Relaxed surfaces of MoPt2 (Immm)

Miller indices refer to the conventional cell with roughly a = 2.8 Å, b = 3.9 Å, c = 8.3 Å. A slab's termination, or an adsorbate's site, needn't be the most stable one. Unless it was free, the lattice is the bulk crystal's, which may come from another functional.

A (110) slab (7 Mo and 14 Pt atoms), relaxed in r2SCAN:
21
Lattice="4.8028 0 0 -2.3833 4.1697 0 0 0 28.1591" pbc="T T F"
Pt 2.363 1.324 7.288
Pt -0.023 2.708 7.288
Mo 2.416 4.164 7.396
Mo 0.767 1.321 9.457
Pt 3.161 2.75 9.568
Pt 0.819 4.109 9.568
Pt 4.019 1.35 11.816
Mo 1.603 2.762 11.831
Pt -0.823 4.159 11.816
Pt 2.344 1.337 14.08
Pt -0.003 2.698 14.08
Mo 2.38 4.102 14.08
Mo 0.738 1.273 16.328
Pt 3.125 2.685 16.344
Pt 0.78 4.046 16.344
Pt 3.982 1.285 18.591
Pt -0.861 4.095 18.591
Mo 1.574 2.713 18.702
Mo 2.344 4.04 20.763
Pt 2.364 1.326 20.871
Pt -0.022 2.711 20.871

A (001) slab (4 Mo and 8 Pt atoms), relaxed in r2SCAN:
12
Lattice="2.7607 0 0 0 3.9521 0 0 0 29.7559" pbc="T T F"
Pt 0 0 7.36
Mo 1.38 1.976 8.653
Pt 0 0 10.044
Pt 1.38 1.976 11.448
Mo 0 0 12.79
Pt 1.38 1.976 14.154
Pt 0 0 15.601
Mo 1.38 1.976 16.966
Pt 0 0 18.308
Pt 1.38 1.976 19.712
Mo 0 0 21.103
Pt 1.38 1.976 22.396

A (013) slab (7 Mo and 14 Pt atoms), relaxed in r2SCAN:
21
Lattice="2.7607 0 0 1.3803 7.2387 0 0 0 28.2337" pbc="T T F"
Pt 2.761 1.644 7.339
Pt 1.38 4.121 7.272
Mo 2.761 6.472 7.457
Mo 1.38 2.464 9.545
Pt 2.761 0.078 9.601
Pt 2.761 4.852 9.599
Pt 2.761 3.305 11.816
Mo 1.38 5.699 11.838
Pt 1.38 0.872 11.884
Mo 2.761 1.705 14.117
Pt 1.38 4.103 14.134
Pt 2.761 6.546 14.099
Pt 2.761 0.105 16.418
Pt 1.38 2.538 16.35
Mo 2.761 4.95 16.395
Pt 2.761 3.333 18.632
Pt 1.38 5.797 18.635
Mo 1.38 0.947 18.688
Mo 1.38 4.177 20.776
Pt 2.761 1.767 20.895
Pt 2.761 6.528 20.962

A (015) slab (10 Mo and 20 Pt atoms), relaxed in r2SCAN:
30
Lattice="2.7607 0 0 1.3803 10.7179 0 0 0 29.3355" pbc="T T F"
Pt 1.38 9.605 7.373
Mo 2.761 7.32 7.943
Pt 1.38 4.978 8.22
Pt 2.761 2.57 8.807
Mo 1.38 0.22 9.303
Pt 1.38 8.582 9.874
Pt 2.761 6.165 10.358
Mo 1.38 3.825 10.797
Pt 2.761 1.505 11.332
Pt 2.761 9.863 11.903
Mo 1.38 7.488 12.362
Pt 2.761 5.14 12.851
Pt 1.38 2.777 13.413
Mo 2.761 0.431 13.896
Pt 2.761 8.797 14.389
Pt 1.38 6.41 14.946
Mo 2.761 4.058 15.439
Pt 1.38 1.713 15.922
Pt 1.38 10.067 16.485
Mo 2.761 7.719 16.973
Pt 1.38 5.344 17.433
Pt 2.761 2.984 18.004
Mo 1.38 0.664 18.538
Pt 1.38 9.042 18.978
Pt 2.761 6.625 19.462
Mo 1.38 4.269 20.033
Pt 2.761 1.92 20.528
Pt 2.761 10.229 21.116
Mo 1.38 7.887 21.392
Pt 2.761 5.602 21.963
